Relaxed surfaces of TaAg3S4 (I-42m)

Miller indices refer to the conventional cell with roughly a = 5.7 Å, c = 11.3 Å. A slab's termination, or an adsorbate's site, needn't be the most stable one. Unless it was free, the lattice is the bulk crystal's, which may come from another functional.

A (001) slab (9 Ag, 12 S and 3 Ta atoms), relaxed in r2SCAN+rVV10:
24
Lattice="5.7508 0 0 0 5.7508 0 0 0 31.6593" pbc="T T F"
S 3.923 1.375 8.865
S 1.828 4.376 8.865
Ag 0 2.875 9.154
Ag 0 0 10.133
Ta 2.875 2.875 10.236
S 1.485 1.593 11.557
S 4.266 4.158 11.557
Ag 2.875 0 12.92
Ag 0 2.875 13.171
S 4.387 1.287 14.52
S 1.364 4.463 14.52
Ta 0 0 15.83
Ag 2.875 2.875 15.83
S 1.364 1.287 17.139
S 4.387 4.463 17.139
Ag 0 2.875 18.488
Ag 2.875 0 18.739
S 4.266 1.593 20.102
S 1.485 4.158 20.102
Ta 2.875 2.875 21.424
Ag 0 0 21.527
Ag 0 2.875 22.505
S 1.828 1.375 22.795
S 3.923 4.376 22.795

A (001) slab (9 Ag, 12 S and 3 Ta atoms), relaxed in r2SCAN+rVV10 with the first 8 atoms held:
24
Lattice="5.7508 0 0 0 5.7508 0 0 0 30.1757" pbc="T T F"
S 4.201 1.55 13.036
S 1.55 4.201 13.036
Ag 0 0 14.346
Ta 2.875 2.875 14.346
S 1.55 1.55 15.656
S 4.201 4.201 15.656
Ag 2.875 0 17.139
Ag 0 2.875 17.139
S 4.475 1.275 7.5
S 1.275 4.475 7.5
Ag 2.875 2.875 8.494
Ta 0 0 8.807
S 1.397 1.397 10.058
S 4.353 4.353 10.058
Ag 2.875 0 11.478
Ag 0 2.875 11.478
S 4.422 1.329 18.654
S 1.329 4.422 18.654
Ta 0 0 19.928
Ag 2.875 2.875 19.945
S 1.322 1.322 21.305
S 4.429 4.429 21.305
Ag 2.875 0 22.578
Ag 0 2.875 22.578

A (101) slab (18 Ag, 24 S and 6 Ta atoms), relaxed in r2SCAN+rVV10:
48
Lattice="5.7508 0 0 0 12.566 0 0 0 30.2396" pbc="T T F"
S 0.972 9.261 8.076
S 4.012 2.829 8.184
Ag 0.124 4.047 9.057
S 4.193 11.498 9.08
S 1.971 5.551 9.42
Ag 5.332 1.078 9.531
Ag 2.677 8.4 9.479
Ta 5.636 9.925 9.913
Ta 2.976 3.589 10.078
S 1.611 1.857 10.735
S 4.599 8.057 10.839
Ag 0.225 5.937 11.237
Ag 3.187 12.377 11.164
S 1.27 10.724 11.604
S 4.343 4.103 11.861
Ag 2.711 8.839 12.454
Ag 0.007 2.131 12.773
S 1.37 6.826 13.335
S 4.187 0.284 13.408
Ag 2.942 4.937 13.82
Ag 0.114 10.868 13.811
S 4.32 9.031 14.52
S 1.68 2.84 14.551
Ta 2.875 0.978 15.146
Ta 0 7.343 15.093
S 4.556 5.482 15.688
S 1.445 11.857 15.72
Ag 0.067 3.385 16.42
Ag 2.989 10.02 16.429
S 1.312 8.038 16.832
S 4.245 1.496 16.905
Ag 2.882 6.191 17.467
Ag 5.587 12.049 17.785
S 1.468 4.219 18.378
S 4.145 10.164 18.636
Ag 3.101 2.385 19.002
Ag 0.312 8.511 19.076
S 1.723 0.264 19.401
S 4.486 6.464 19.505
Ta 0.101 4.733 20.162
Ta 2.761 10.963 20.326
Ag 2.456 7.243 20.709
S 4.847 2.771 20.819
Ag 5.552 12.488 20.761
Ag 2.999 4.275 21.182
S 1.317 9.39 21.16
S 1.136 5.492 22.055
S 3.847 11.626 22.164
